Relaxed structures: AgAl with Zn on 4 of 10 Al sites

The cell and atoms relaxed within their starting symmetry. The learned potential PET-MAD chose the sites of any additives.

The crystal (Ag10Al6Zn4), relaxed in r2SCAN:
20
Lattice="5.0126 -0.004 0.0006 2.5008 7.2411 -0.0053 1.671 2.8893 8.9608" pbc="T T T"
Al 0.835 1.441 1.085
Al 3.342 2.893 1.084
Al 5.845 4.347 1.084
Al 3.341 5.793 1.078
Al 5.845 7.235 1.076
Ag 2.508 1.446 3.287
Ag 5.015 2.893 3.287
Ag 2.505 4.341 3.285
Ag 5.009 5.791 3.286
Ag 7.514 7.236 3.284
Ag 1.664 2.888 5.687
Ag 4.176 4.333 5.678
Ag 6.679 5.785 5.673
Ag 4.174 7.241 5.676
Ag 6.673 8.686 5.681
Al 3.324 5.785 7.82
Zn 3.356 2.887 7.879
Zn 5.84 4.335 7.878
Zn 5.837 7.229 7.876
Zn 8.364 8.679 7.877
